Relaxed structures from a DFT study of As on Si's site next to N on O's site in SiO2 (P3221)

They can include metastable forms and reference structures, such as a clean host or a free molecule. Learned potentials proposed many of the starting structures, and made any amorphous part.

A periodic cell (AsNO95Si47, charge +1, net moment 1 μB), relaxed in HSE06:
144
Lattice="-12.4556 4.3147 0 -2.4911 -12.9442 0 7.4733 4.3147 10.9336" pbc="T T T"
As -13.649 -6.338 0.004
Si -3.69 -6.344 0.007
Si -11.137 -2.046 0.006
Si -8.661 2.237 0.027
O -4.708 -10.452 0.667
O -7.241 -6.107 0.734
O -2.251 -6.119 0.693
O -12.164 -6.001 0.697
O -9.716 -1.781 0.71
O -4.741 -1.808 0.694
O -12.211 2.528 0.69
O -7.234 2.512 0.712
O -9.735 -6.854 1.1
O -4.745 -6.821 1.124
O -12.209 -2.51 1.118
O -7.23 -2.531 1.113
O -2.249 -2.524 1.11
O -9.732 1.778 1.137
O -4.724 1.814 1.116
O -2.225 -11.193 1.209
Si -6.164 -6.568 1.843
Si -1.182 -6.575 1.814
Si -8.647 -2.253 1.823
Si -3.677 -2.267 1.814
Si -11.166 2.043 1.824
Si -6.153 2.056 1.823
Si -3.731 -10.88 1.861
Si -11.11 -6.574 1.861
O -1.647 -7.971 2.482
O -11.714 -7.919 2.477
O -6.634 -7.941 2.541
O -9.144 -3.617 2.526
O -4.154 -3.626 2.536
O 0.781 -3.629 2.519
O -6.627 0.69 2.529
O -1.68 0.697 2.553
O -3.554 -9.704 2.926
O -8.506 -1.102 2.942
O -3.551 -1.103 2.926
O 1.416 -1.11 2.938
O -6.032 3.219 2.932
O -10.993 -5.423 2.964
O -6.032 -5.415 2.96
O -1.07 -5.441 2.953
Si -7.585 -8.63 3.647
Si -2.585 -8.614 3.628
Si -7.573 0.007 3.643
Si -10.107 4.311 3.639
Si -10.054 -4.301 3.663
Si -5.095 -4.306 3.657
Si -0.133 -4.328 3.65
Si -2.628 -0.014 3.662
O -8.535 -7.524 4.332
O -3.501 -7.483 4.298
O -8.516 1.115 4.335
O 1.42 1.099 4.348
O -10.997 -3.211 4.372
O -6.034 -3.197 4.352
O -1.071 -3.233 4.367
O -3.558 1.097 4.359
O -1.672 -9.326 4.745
O -9.131 3.635 4.726
O -9.117 -5 4.768
O -4.174 -4.992 4.793
O 0.822 -5.009 4.757
O -6.649 -0.676 4.776
O -1.69 -0.709 4.769
O -4.175 3.617 4.774
Si -8.657 2.272 5.448
Si -8.657 -6.379 5.462
Si -3.667 -6.37 5.452
Si 1.307 -6.362 5.48
Si -1.191 -2.068 5.474
Si -6.172 -2.046 5.469
Si -3.688 2.253 5.478
Si 1.299 2.259 5.467
O -7.228 -6.138 6.167
O -2.265 -6.101 6.192
O -9.734 -1.768 6.204
O -4.75 -1.791 6.188
O 0.234 -1.792 6.169
O -7.238 2.536 6.166
O -2.263 2.515 6.178
O 2.727 2.517 6.16
O -4.74 -6.915 6.529
O 0.232 -6.831 6.585
O -7.238 -2.508 6.591
O -2.253 -2.519 6.607
O 2.729 -2.5 6.566
O -4.754 1.786 6.596
O 0.231 1.807 6.584
O -7.238 6.106 6.573
Si -6.155 -6.661 7.244
Si -1.188 -6.571 7.298
Si -8.664 -2.273 7.296
Si 1.307 -2.252 7.281
Si -3.673 -2.233 7.295
Si 3.792 2.046 7.278
Si -6.181 2.062 7.283
Si -1.191 2.063 7.294
O 3.302 -7.957 7.979
O -1.672 -7.935 8.002
O -4.174 -3.59 8.032
O 0.832 -3.625 7.979
O -6.688 0.685 7.974
O -1.669 0.693 7.998
O 3.305 0.679 7.975
O -4.175 4.937 7.953
O -5.963 -5.526 8.384
O -1.049 -5.414 8.415
O -3.558 -1.093 8.429
O 1.436 -1.109 8.411
O -6.057 3.182 8.435
O -1.061 3.218 8.412
O 3.925 3.191 8.407
O 3.945 -5.466 8.465
Si 2.372 -8.649 9.102
Si -5.06 -4.412 9.074
Si -0.094 -4.316 9.102
Si -7.648 0.044 9.08
Si -2.596 0.008 9.121
Si 2.369 0.007 9.102
Si -5.102 4.292 9.107
Si -0.118 4.318 9.116
N -6.235 -3.232 9.664
O 1.438 -7.544 9.809
O -1.028 -3.217 9.823
O 3.888 -3.191 9.81
O -3.537 1.101 9.833
O 1.43 1.116 9.794
O -6.021 5.417 9.8
O -1.06 5.433 9.81
O 0.856 -5.01 10.208
O -1.669 -0.701 10.233
O 3.305 -0.669 10.233
O -4.155 3.625 10.227
O 0.808 3.631 10.243
O 5.814 3.62 10.219
O -4.194 -5.002 10.283
O -6.656 -0.559 10.288
Si 1.313 -6.38 10.913
Si -1.169 -2.06 10.932
Si 6.289 2.249 10.924
Si 1.303 2.258 10.927

A periodic cell (AsNO95Si47), relaxed in HSE06:
144
Lattice="-12.4556 4.3147 0 -2.4911 -12.9442 0 7.4733 4.3147 10.9336" pbc="T T T"
Si -8.663 -6.378 0.007
O -4.706 -10.433 0.676
O -7.258 -6.111 0.742
O -2.269 -6.12 0.697
O -12.205 -5.97 0.726
O -9.728 -1.807 0.705
O -4.752 -1.802 0.695
O -12.228 2.515 0.723
O -7.233 2.524 0.691
O -9.756 -6.837 1.105
O -4.76 -6.829 1.112
O -12.225 -2.518 1.105
O -7.237 -2.534 1.103
O -2.263 -2.538 1.1
O -9.724 1.808 1.119
O -4.726 1.83 1.118
O -2.204 -11.132 1.258
Si -11.154 -6.551 1.842
Si -6.173 -6.573 1.841
Si -1.192 -6.576 1.81
Si -8.653 -2.26 1.818
Si -3.681 -2.264 1.81
Si -11.149 2.049 1.825
Si -6.165 2.069 1.808
Si -3.698 -10.858 1.855
O -11.703 -7.909 2.495
O -6.641 -7.941 2.548
O -1.656 -7.948 2.515
O -9.138 -3.62 2.532
O -4.164 -3.62 2.532
O 0.833 -3.637 2.525
O -6.636 0.701 2.515
O -1.691 0.723 2.547
O -3.591 -9.685 2.948
O -1.056 -5.419 2.927
O -8.505 -1.1 2.928
O -3.544 -1.098 2.917
O -6.046 3.225 2.928
O -10.995 -5.421 2.974
O -6.029 -5.419 2.956
O 1.431 -1.116 2.953
Si -2.6 -8.614 3.639
Si -0.112 -4.323 3.638
Si -7.567 0.004 3.633
Si -2.622 -0.002 3.649
Si -10.091 4.311 3.644
Si -7.594 -8.634 3.651
Si -10.053 -4.308 3.666
Si -5.097 -4.307 3.655
O -8.534 -7.529 4.349
O -3.505 -7.483 4.326
O -6.041 -3.204 4.347
O -1.044 -3.212 4.339
O -8.513 1.1 4.339
O -10.985 -3.209 4.378
O -3.567 1.084 4.369
O 1.43 1.08 4.379
O -1.68 -9.338 4.746
O -1.674 -0.697 4.748
O -9.111 3.625 4.728
O -9.109 -5.002 4.77
O -4.168 -4.989 4.783
O 0.812 -5.016 4.762
O -6.629 -0.682 4.751
O -4.187 3.602 4.772
Si -8.648 -6.375 5.472
Si -3.67 -6.359 5.468
Si 1.306 -6.365 5.489
Si -6.17 -2.051 5.468
Si -1.187 -2.059 5.457
Si -3.694 2.244 5.482
Si -8.655 2.257 5.452
Si 1.295 2.255 5.475
O -7.223 -6.134 6.173
O -2.259 -6.088 6.193
O -9.749 -1.757 6.225
O -4.754 -1.811 6.192
O 0.231 -1.78 6.168
O -7.242 2.497 6.187
O -2.268 2.514 6.179
O 2.72 2.524 6.175
O -4.741 -6.898 6.542
O 0.224 -6.844 6.583
O -7.264 -2.501 6.559
O -2.252 -2.522 6.569
O 2.717 -2.507 6.556
O -4.753 1.78 6.607
O 0.226 1.807 6.594
O -7.24 6.118 6.579
Si -6.148 -6.623 7.274
Si -1.191 -6.571 7.3
Si -8.661 -2.256 7.311
Si -3.675 -2.298 7.292
Si 1.301 -2.247 7.279
Si -6.177 2.042 7.308
Si -1.2 2.06 7.299
Si 3.794 2.061 7.286
O -1.685 -7.936 7.996
O 3.298 -7.943 7.987
O -4.11 -3.691 7.963
O 0.816 -3.611 7.984
O -6.651 0.676 8.03
O -1.682 0.689 7.995
O 3.316 0.691 7.987
O -4.166 4.953 7.958
O -5.971 -5.5 8.4
O -1.034 -5.425 8.423
O -3.535 -1.141 8.416
O 1.446 -1.099 8.404
O -6.055 3.197 8.425
O -1.069 3.215 8.418
O 3.923 3.209 8.41
O 3.94 -5.435 8.456
Si 2.378 -8.637 9.112
Si -5.113 -4.313 9.087
Si -0.097 -4.314 9.111
Si -7.633 0.035 9.132
Si -2.607 -0.022 9.108
Si 2.37 0.017 9.105
Si -5.091 4.298 9.102
Si -0.133 4.326 9.117
N -6.196 -3.171 9.629
O 1.44 -7.535 9.822
O -1.035 -3.224 9.836
O 3.873 -3.151 9.77
O -3.549 1.074 9.821
O 1.424 1.129 9.784
O -6.011 5.414 9.809
O -1.067 5.439 9.809
O -4.176 -4.973 10.246
O 0.863 -4.999 10.212
O -1.661 -0.702 10.225
O -4.149 3.605 10.212
O 0.801 3.638 10.24
O 5.797 3.61 10.229
O 3.289 -0.651 10.253
O -6.758 -0.546 10.397
Si 1.324 -6.367 10.924
As -6.184 -2.086 10.867
Si 3.772 -2.029 10.931
Si -3.675 2.244 10.926
Si 6.29 2.248 10.93
Si 1.296 2.265 10.922
Si -1.195 6.6 10.925

A periodic cell (AsNO95Si47, charge +1, net moment 1 μB), relaxed in DD-r2SCAN (41.7% exact exchange):
144
Lattice="-12.2604 4.2471 0 -2.4521 -12.7414 0 7.3562 4.2471 10.7833" pbc="T T T"
As -13.428 -6.214 0.01
Si -3.619 -6.222 0.01
Si -10.956 -1.996 0.007
Si -8.513 2.221 0.023
O -4.595 -10.28 0.628
O -4.621 -1.779 0.648
O -11.976 2.492 0.646
O -7.082 -6.007 0.683
O -2.172 -6.019 0.653
O -11.94 -5.913 0.662
O -9.522 -1.759 0.663
O -7.076 2.473 0.664
O -9.54 -6.744 1.12
O -4.626 -6.718 1.147
O -11.976 -2.481 1.141
O -7.072 -2.49 1.137
O -2.169 -2.49 1.132
O -4.606 1.781 1.138
O -2.155 -10.996 1.225
O -9.536 1.75 1.156
Si -3.667 -10.729 1.837
Si -10.927 -6.492 1.839
Si -6.058 -6.488 1.817
Si -1.154 -6.497 1.793
Si -3.609 -2.257 1.791
Si -8.502 -2.243 1.799
Si -10.98 1.989 1.799
Si -6.047 1.998 1.798
O -1.651 -7.89 2.415
O -11.548 -7.834 2.412
O 0.747 -3.612 2.449
O -6.56 -7.859 2.465
O -9.022 -3.605 2.455
O -4.115 -3.614 2.464
O -6.551 0.634 2.455
O -1.677 0.642 2.477
O -3.533 -9.593 2.934
O -8.406 -1.125 2.94
O -3.522 -1.129 2.926
O 1.367 -1.129 2.933
O -5.966 3.123 2.931
O -10.85 -5.375 2.962
O -5.966 -5.372 2.958
O -1.075 -5.398 2.952
Si -7.498 -8.496 3.595
Si -2.578 -8.479 3.583
Si -0.157 -4.259 3.602
Si -9.924 -4.233 3.614
Si -5.045 -4.241 3.608
Si -7.487 0.005 3.593
Si -2.614 -0.014 3.611
Si -9.977 4.245 3.591
O -8.433 -7.367 4.233
O -3.478 -7.324 4.203
O -8.411 1.137 4.238
O 1.369 1.126 4.249
O -10.853 -3.118 4.273
O -5.968 -3.109 4.256
O -1.082 -3.14 4.269
O -3.529 1.122 4.258
O -1.673 -9.134 4.723
O -8.999 -4.881 4.744
O 0.786 -4.886 4.733
O -1.686 -0.654 4.742
O -6.571 -0.625 4.746
O -9.017 3.619 4.703
O -4.134 3.606 4.745
O -4.133 -4.873 4.765
Si -8.511 -6.259 5.387
Si -3.597 -6.246 5.379
Si 1.3 -6.239 5.406
Si -6.062 -1.991 5.394
Si -1.159 -2.011 5.399
Si -3.619 2.243 5.4
Si 1.288 2.247 5.394
Si -8.51 2.258 5.374
O -7.069 -6.05 6.042
O 0.279 -1.762 6.044
O -7.078 2.498 6.042
O 2.728 2.479 6.041
O -2.177 -6.002 6.065
O -4.625 -1.758 6.059
O -9.531 -1.741 6.079
O -2.181 2.48 6.052
O -4.615 -6.804 6.484
O 0.278 -6.726 6.537
O -7.072 -2.469 6.543
O 2.735 -2.466 6.517
O -4.633 1.757 6.541
O 0.272 1.771 6.531
O -7.08 6.005 6.52
O -2.169 -2.478 6.556
Si -6.047 -6.583 7.146
Si -1.156 -6.492 7.197
Si -8.512 -2.257 7.197
Si -3.605 -2.226 7.193
Si 1.299 -2.241 7.181
Si -6.071 2.009 7.182
Si -1.164 2.004 7.192
Si 3.744 1.992 7.179
O 3.233 -7.869 7.838
O 0.793 -3.611 7.832
O -6.602 0.637 7.829
O -1.679 0.637 7.844
O 3.229 0.629 7.832
O -4.128 4.813 7.811
O -1.673 -7.854 7.851
O -4.136 -3.585 7.869
O -5.908 -5.481 8.309
O -1.061 -5.371 8.338
O 1.388 -1.133 8.333
O -1.071 3.121 8.334
O 3.84 3.106 8.326
O 3.855 -5.409 8.378
O -3.537 -1.125 8.356
O -5.99 3.096 8.352
Si -5.008 -4.35 8.945
Si 2.309 -8.511 8.978
Si -0.124 -4.248 8.977
Si -7.552 0.043 8.953
Si -2.591 0.005 8.993
Si 2.304 0.005 8.979
Si -5.05 4.224 8.983
Si -0.144 4.245 8.989
N -6.156 -3.157 9.528
O 1.391 -7.381 9.637
O -1.043 -3.124 9.647
O 3.807 -3.103 9.645
O 1.379 1.133 9.627
O -5.953 5.374 9.626
O -1.07 5.378 9.642
O -3.517 1.12 9.657
O 0.815 -4.887 10.109
O -1.669 -0.646 10.128
O 3.231 -0.619 10.13
O -4.119 3.607 10.128
O 0.777 3.612 10.134
O 5.697 3.605 10.119
O -4.144 -4.891 10.164
O -6.57 -0.524 10.166
Si 1.302 -6.255 10.765
Si -1.142 -2.002 10.78
Si 1.295 2.244 10.778
Si 6.201 2.236 10.774

A periodic cell (AsNO95Si47), relaxed in DD-r2SCAN (41.7% exact exchange):
144
Lattice="-12.2604 4.2471 0 -2.4521 -12.7414 0 7.3562 4.2471 10.7833" pbc="T T T"
Si -8.517 -6.253 0.005
Si -3.627 -6.225 -0.001
O -4.593 -10.267 0.64
O -4.628 -1.774 0.649
O -7.073 2.489 0.645
O -7.096 -6.012 0.689
O -2.186 -6.019 0.655
O -11.976 -5.889 0.68
O -9.531 -1.782 0.656
O -11.988 2.474 0.673
O -9.559 -6.728 1.128
O -4.638 -6.726 1.133
O -11.988 -2.489 1.128
O -7.076 -2.493 1.128
O -2.178 -2.506 1.122
O -9.523 1.779 1.143
O -4.609 1.792 1.141
O -2.131 -10.937 1.27
Si -3.631 -10.711 1.834
Si -10.97 -6.47 1.818
Si -6.064 -6.494 1.813
Si -1.16 -6.498 1.788
Si -8.507 -2.251 1.794
Si -3.609 -2.255 1.785
Si -10.96 1.995 1.801
Si -6.058 2.011 1.784
O -1.658 -7.867 2.446
O -11.539 -7.825 2.428
O -6.561 0.644 2.44
O -6.565 -7.86 2.47
O -9.017 -3.61 2.46
O -4.12 -3.611 2.458
O -11.461 0.627 2.457
O -1.677 0.663 2.476
O -1.06 -5.378 2.928
O -8.403 -1.126 2.928
O -3.511 -1.125 2.916
O 1.382 -1.135 2.947
O -5.978 3.128 2.929
O -3.563 -9.577 2.953
O -10.856 -5.372 2.969
O -5.961 -5.377 2.953
Si -7.503 -8.5 3.6
Si -2.591 -8.478 3.593
Si -0.136 -4.255 3.591
Si -9.926 -4.24 3.615
Si -5.044 -4.242 3.603
Si -7.48 0.002 3.583
Si -2.605 -0.005 3.6
Si -9.962 4.245 3.595
O -3.482 -7.323 4.228
O -5.971 -3.112 4.244
O -1.057 -3.123 4.241
O -8.409 1.122 4.241
O -8.428 -7.372 4.25
O -10.842 -3.115 4.276
O -3.534 1.111 4.265
O 1.378 1.108 4.279
O -1.679 -9.144 4.726
O -8.995 -4.884 4.744
O 0.777 -4.891 4.741
O -6.55 -0.629 4.723
O -1.675 -0.647 4.73
O -8.996 3.61 4.704
O -4.141 3.591 4.743
O -4.127 -4.869 4.755
Si -8.501 -6.255 5.397
Si -3.599 -6.235 5.394
Si 1.299 -6.242 5.414
Si -6.06 -1.997 5.39
Si -1.158 -2.008 5.386
Si -8.507 2.244 5.378
Si -3.621 2.234 5.404
Si 1.288 2.245 5.402
O -7.062 -6.042 6.049
O 0.275 -1.757 6.046
O -2.173 -5.991 6.067
O -4.629 -1.782 6.064
O -9.544 -1.733 6.099
O -7.08 2.46 6.06
O -2.182 2.476 6.053
O 2.726 2.487 6.053
O -4.615 -6.789 6.495
O 0.27 -6.74 6.534
O -7.1 -2.468 6.506
O -2.17 -2.493 6.521
O 2.723 -2.472 6.509
O -4.629 1.75 6.549
O 0.272 1.776 6.545
O -7.078 6.015 6.529
Si -6.039 -6.545 7.175
Si -1.16 -6.492 7.2
Si -3.608 -2.288 7.192
Si -8.508 -2.244 7.212
Si 1.293 -2.239 7.181
Si -6.065 1.988 7.204
Si -1.168 2.003 7.198
Si 3.747 2.005 7.188
O -1.684 -7.855 7.847
O 3.227 -7.859 7.844
O -4.081 -3.675 7.817
O 0.782 -3.601 7.84
O -1.679 0.635 7.844
O 3.237 0.639 7.841
O -4.12 4.829 7.812
O -6.567 0.625 7.88
O -5.912 -5.459 8.326
O -1.046 -5.382 8.347
O -3.505 -1.165 8.336
O 1.394 -1.124 8.327
O -5.985 3.107 8.343
O -1.08 3.123 8.339
O 3.838 3.12 8.331
O 3.849 -5.382 8.371
Si 2.314 -8.501 8.989
Si -5.067 -4.251 8.964
Si -0.126 -4.247 8.988
Si -7.535 0.03 9.003
Si -2.596 -0.021 8.98
Si 2.306 0.012 8.981
Si -5.038 4.23 8.976
Si -0.156 4.254 8.991
N -6.123 -3.094 9.481
O 1.393 -7.374 9.65
O 3.798 -3.072 9.61
O -3.524 1.098 9.644
O 1.376 1.142 9.62
O -5.944 5.371 9.631
O -1.074 5.385 9.643
O -1.049 -3.131 9.659
O -4.129 -4.861 10.132
O 0.82 -4.878 10.117
O -1.662 -0.645 10.122
O 3.219 -0.607 10.143
O -4.112 3.59 10.114
O 0.772 3.616 10.131
O 5.68 3.596 10.131
O -6.658 -0.513 10.266
As -6.082 -2.032 10.72
Si 1.312 -6.245 10.778
Si -3.607 2.228 10.776
Si 1.29 2.249 10.774
Si 6.205 2.234 10.778
Si -1.163 6.516 10.775

A periodic cell (AsNO95Si47, charge +1, net moment 1 μB), relaxed in r2SCAN:
144
Lattice="-12.2978 4.2601 0 -2.4596 -12.7802 0 7.3787 4.2601 10.8319" pbc="T T T"
Si -3.621 -6.232 0.01
Si -10.983 -1.99 0.007
Si -8.53 2.241 0.024
O -4.578 -10.304 0.606
O -2.149 -6.025 0.633
O -11.936 -5.911 0.64
O -9.522 -1.753 0.64
O -4.608 -1.774 0.63
O -11.986 2.508 0.626
O -7.068 2.495 0.645
O -7.073 -6.014 0.659
O -9.536 -6.777 1.153
O -4.61 -6.75 1.175
O -11.983 -2.496 1.172
O -7.065 -2.509 1.167
O -2.149 -2.508 1.161
O -9.537 1.75 1.184
O -4.591 1.776 1.169
O -2.127 -11.054 1.26
Si -3.669 -10.777 1.842
Si -10.953 -6.525 1.849
Si -6.069 -6.518 1.823
Si -1.149 -6.525 1.802
Si -8.523 -2.26 1.806
Si -3.613 -2.275 1.8
Si -11.007 1.988 1.807
Si -6.058 1.994 1.808
O -11.588 -7.887 2.399
O -1.659 -7.937 2.408
O 0.748 -3.65 2.438
O -9.056 -3.645 2.443
O -6.577 0.608 2.442
O -6.585 -7.911 2.451
O -4.131 -3.655 2.454
O -1.685 0.612 2.465
O -3.561 -9.643 2.967
O -10.905 -5.412 3.001
O -6.007 -5.407 2.993
O -1.1 -5.428 2.987
O -3.556 -1.152 2.964
O -8.457 -1.146 2.976
O 1.347 -1.149 2.97
O -6.006 3.114 2.97
Si -7.531 -8.52 3.612
Si -2.596 -8.505 3.599
Si -5.072 -4.255 3.624
Si -0.169 -4.27 3.618
Si -9.968 -4.246 3.63
Si -7.524 0.006 3.608
Si -2.635 -0.014 3.628
Si -10.02 4.26 3.607
O -8.479 -7.369 4.23
O -3.514 -7.331 4.199
O -8.461 1.159 4.234
O 1.35 1.15 4.246
O -10.912 -3.11 4.266
O -6.008 -3.102 4.253
O -1.109 -3.129 4.264
O -3.562 1.146 4.252
O -9.049 3.661 4.747
O -1.683 -9.131 4.77
O -9.031 -4.865 4.789
O -4.153 -4.863 4.81
O 0.782 -4.87 4.778
O -6.599 -0.599 4.789
O -1.698 -0.625 4.791
O -4.148 3.648 4.789
Si -8.531 -6.266 5.412
Si -3.603 -6.258 5.403
Si 1.308 -6.248 5.428
Si -6.076 -1.986 5.417
Si -1.16 -2.007 5.425
Si -8.531 2.276 5.399
Si -3.623 2.262 5.423
Si 1.298 2.265 5.419
O -7.064 -6.055 6.049
O -7.073 2.518 6.047
O 2.764 2.498 6.045
O -2.158 -6.011 6.069
O 0.303 -1.757 6.052
O -9.532 -1.738 6.077
O -4.614 -1.748 6.062
O -2.16 2.496 6.056
O -4.603 -6.838 6.536
O 0.307 -6.757 6.589
O -7.066 -2.487 6.596
O -2.153 -2.499 6.608
O 2.769 -2.483 6.569
O -4.621 1.753 6.591
O 0.301 1.766 6.586
O -7.075 6.012 6.573
Si -6.061 -6.617 7.178
Si -1.154 -6.523 7.229
Si -8.534 -2.274 7.227
Si 1.307 -2.258 7.215
Si -3.613 -2.237 7.224
Si -6.084 2.005 7.213
Si -1.16 2 7.225
Si 3.761 1.988 7.212
O -9.061 -3.661 7.849
O 0.791 -3.651 7.846
O -6.626 0.608 7.838
O 3.233 0.602 7.844
O -4.15 4.796 7.821
O -1.681 -7.907 7.864
O -4.165 -3.618 7.881
O -1.686 0.61 7.859
O -5.946 -5.524 8.374
O -1.087 -5.406 8.399
O 3.837 -5.439 8.431
O 1.369 -1.155 8.395
O -3.57 -1.143 8.414
O -6.031 3.084 8.413
O -1.098 3.114 8.395
O 3.828 3.097 8.387
Si 2.303 -8.536 9.019
Si -5.043 -4.364 8.992
Si -0.137 -4.261 9.019
Si -7.588 0.04 8.988
Si -2.611 0.007 9.035
Si 2.299 0.005 9.02
Si -5.079 4.236 9.023
Si -0.155 4.258 9.03
N -6.215 -3.167 9.541
O -5.995 5.408 9.645
O 1.371 -7.385 9.657
O -1.071 -3.116 9.667
O 3.8 -3.096 9.667
O -3.551 1.146 9.677
O 1.361 1.153 9.65
O -1.092 5.415 9.664
O -4.157 -4.875 10.23
O 0.812 -4.872 10.179
O -1.681 -0.619 10.199
O 3.239 -0.594 10.196
O -6.592 -0.496 10.229
O -4.137 3.649 10.197
O 5.709 3.645 10.187
O 0.776 3.65 10.203
Si 1.313 -6.264 10.814
As -6.077 -1.978 10.83
Si -1.138 -1.998 10.829
Si 1.305 2.26 10.828
Si 6.225 2.252 10.822

A periodic cell (AsNO95Si47), relaxed in r2SCAN:
144
Lattice="-12.2978 4.2601 0 -2.4596 -12.7802 0 7.3787 4.2601 10.8319" pbc="T T T"
Si -8.535 -6.262 0.006
O -4.576 -10.295 0.619
O -2.163 -6.025 0.634
O -9.532 -1.776 0.635
O -4.614 -1.768 0.631
O -11.994 2.493 0.649
O -7.067 2.511 0.627
O -7.086 -6.018 0.665
O -11.97 -5.888 0.654
O -9.554 -6.762 1.162
O -4.621 -6.76 1.16
O -11.995 -2.504 1.161
O -7.07 -2.512 1.158
O -2.155 -2.52 1.153
O -9.523 1.774 1.172
O -4.595 1.788 1.171
O -2.102 -10.984 1.315
Si -3.633 -10.756 1.843
Si -10.995 -6.501 1.826
Si -6.074 -6.524 1.819
Si -1.158 -6.527 1.798
Si -8.527 -2.268 1.802
Si -3.612 -2.272 1.796
Si -10.988 1.991 1.808
Si -6.07 2.008 1.794
O -11.58 -7.878 2.413
O -1.669 -7.917 2.438
O -9.05 -3.651 2.447
O -4.133 -3.653 2.447
O -11.503 0.601 2.444
O -6.586 0.618 2.428
O -6.59 -7.913 2.456
O -1.685 0.634 2.465
O -3.6 -9.624 2.989
O -10.911 -5.41 3.008
O -6 -5.412 2.987
O -1.09 -5.409 2.965
O 1.362 -1.156 2.982
O -8.452 -1.148 2.965
O -3.545 -1.147 2.956
O -6.018 3.119 2.968
Si -7.537 -8.523 3.616
Si -2.613 -8.504 3.61
Si -9.97 -4.253 3.631
Si -5.069 -4.256 3.619
Si -0.151 -4.265 3.607
Si -7.516 0.002 3.599
Si -2.625 -0.004 3.619
Si -10.005 4.259 3.61
O -8.475 -7.372 4.245
O -3.519 -7.328 4.224
O -6.01 -3.104 4.237
O -1.085 -3.11 4.236
O -8.459 1.144 4.238
O -10.903 -3.105 4.266
O -3.568 1.136 4.259
O 1.358 1.13 4.276
O -9.028 3.651 4.746
O -1.691 -9.142 4.773
O -9.029 -4.867 4.79
O -4.145 -4.856 4.801
O 0.771 -4.875 4.785
O -6.575 -0.602 4.767
O -1.689 -0.618 4.781
O -4.156 3.635 4.788
Si -8.522 -6.262 5.421
Si 1.306 -6.25 5.434
Si -3.605 -6.245 5.419
Si -6.072 -1.994 5.412
Si -1.158 -2.003 5.412
Si -8.528 2.262 5.402
Si -3.625 2.254 5.428
Si 1.296 2.262 5.428
O -7.058 -6.047 6.054
O -2.153 -6 6.072
O -4.616 -1.778 6.067
O 0.302 -1.751 6.052
O -9.545 -1.73 6.094
O -7.073 2.48 6.064
O -2.161 2.495 6.058
O 2.761 2.505 6.057
O -4.603 -6.822 6.548
O 0.299 -6.771 6.585
O -7.094 -2.49 6.555
O -2.15 -2.515 6.576
O 2.759 -2.489 6.562
O -4.616 1.747 6.6
O 0.3 1.771 6.6
O -7.073 6.022 6.58
Si -6.053 -6.577 7.207
Si -1.156 -6.523 7.232
Si -8.53 -2.261 7.239
Si -3.614 -2.305 7.225
Si 1.303 -2.255 7.214
Si -6.078 1.983 7.235
Si -1.165 2 7.232
Si 3.764 2 7.22
O -4.103 -3.711 7.835
O -4.141 4.815 7.824
O -1.691 -7.908 7.86
O 3.231 -7.91 7.855
O 0.781 -3.641 7.852
O -6.59 0.596 7.89
O -1.688 0.61 7.861
O 3.242 0.611 7.853
O -5.954 -5.497 8.389
O -1.07 -5.417 8.408
O 3.831 -5.412 8.421
O -3.539 -1.184 8.395
O 1.374 -1.146 8.388
O -6.026 3.097 8.404
O -1.106 3.116 8.4
O 3.827 3.11 8.392
Si 2.309 -8.526 9.028
Si -5.096 -4.268 9.005
Si -0.137 -4.261 9.029
Si -7.57 0.028 9.038
Si -2.617 -0.021 9.023
Si 2.301 0.011 9.022
Si -5.068 4.242 9.017
Si -0.167 4.267 9.032
N -6.184 -3.099 9.492
O 3.791 -3.064 9.63
O 1.36 1.163 9.643
O 1.373 -7.379 9.67
O -1.075 -3.123 9.68
O -3.559 1.121 9.666
O -5.987 5.405 9.651
O -1.096 5.421 9.665
O 0.821 -4.865 10.186
O -4.149 -4.847 10.203
O -1.674 -0.62 10.193
O 3.226 -0.583 10.21
O -4.13 3.632 10.183
O 5.694 3.636 10.198
O 0.771 3.655 10.2
O -6.689 -0.487 10.332
Si 1.324 -6.255 10.827
As -6.092 -2.04 10.76
Si 3.749 -1.976 10.83
Si -3.613 2.247 10.826
Si 1.301 2.266 10.824
Si 6.23 2.252 10.826
Si -1.159 6.547 10.826
